Relaxed surfaces of RhCo2Pt (P2/m)

Miller indices refer to the conventional cell with roughly a = 4.6 Å, b = 2.7 Å, c = 8.5 Å, beta = 90.2°. A slab's termination, or an adsorbate's site, needn't be the most stable one. Unless it was free, the lattice is the bulk crystal's, which may come from another functional.

A (100) slab (8 Co, 4 Pt and 4 Rh atoms, net moment 22.8 μB), relaxed in r2SCAN:
16
Lattice="2.6835 0 0 0 8.4609 0 0 0 21.9856" pbc="T T F"
Co 1.342 1.013 7.337
Co 1.342 5.312 7.322
Pt 0 3.149 7.83
Rh 0 7.408 7.884
Rh 0 1.032 9.565
Pt 0 5.296 9.587
Co 1.342 3.124 10.195
Co 1.342 7.439 10.233
Co 1.342 1.02 11.753
Co 1.342 5.334 11.791
Pt 0 3.162 12.399
Rh 0 7.427 12.42
Rh 0 1.05 14.102
Pt 0 5.309 14.156
Co 1.342 7.445 14.649
Co 1.342 3.146 14.663

A (100) slab with O added as an adsorbate (24 Co, 1 O, 12 Pt and 12 Rh atoms, net moment 68.6 μB), relaxed in r2SCAN with the first 24 atoms held:
49
Lattice="8.0505 0 0 0 8.4609 0 0 0 21.9856" pbc="T T F"
Co 1.342 1.013 6.087
Co 4.025 1.013 6.087
Co 6.709 1.013 6.087
Co 1.342 5.312 6.072
Co 4.025 5.312 6.072
Co 6.709 5.312 6.072
Pt 0 3.149 6.58
Pt 2.684 3.149 6.58
Pt 5.367 3.149 6.58
Rh 0 7.408 6.634
Rh 2.684 7.408 6.634
Rh 5.367 7.408 6.634
Rh 0 1.032 8.315
Rh 2.684 1.032 8.315
Rh 5.367 1.032 8.315
Pt 0 5.296 8.337
Pt 2.684 5.296 8.337
Pt 5.367 5.296 8.337
Co 1.342 3.124 8.945
Co 4.025 3.124 8.945
Co 6.709 3.124 8.945
Co 1.342 7.439 8.983
Co 4.025 7.439 8.983
Co 6.709 7.439 8.983
Co 1.332 1.031 10.506
Co 4.025 1.025 10.51
Co 6.719 1.031 10.506
Co 1.335 5.328 10.545
Co 4.025 5.32 10.536
Co 6.716 5.328 10.545
Pt 0 3.156 11.174
Pt 2.672 3.162 11.164
Pt 5.378 3.162 11.164
Rh 2.681 7.418 11.153
Rh 5.369 7.418 11.153
Rh 0 7.452 11.164
Rh 2.707 1.04 12.825
Rh 5.344 1.04 12.825
Rh 0 0.986 12.909
Pt 0 5.333 12.873
Pt 2.689 5.299 12.89
Pt 5.362 5.299 12.89
Co 4.025 3.135 13.417
Co 1.364 7.426 13.392
Co 4.025 7.441 13.38
Co 6.687 7.426 13.392
Co 1.385 3.163 13.504
Co 6.665 3.163 13.504
O 0 2.396 14.435
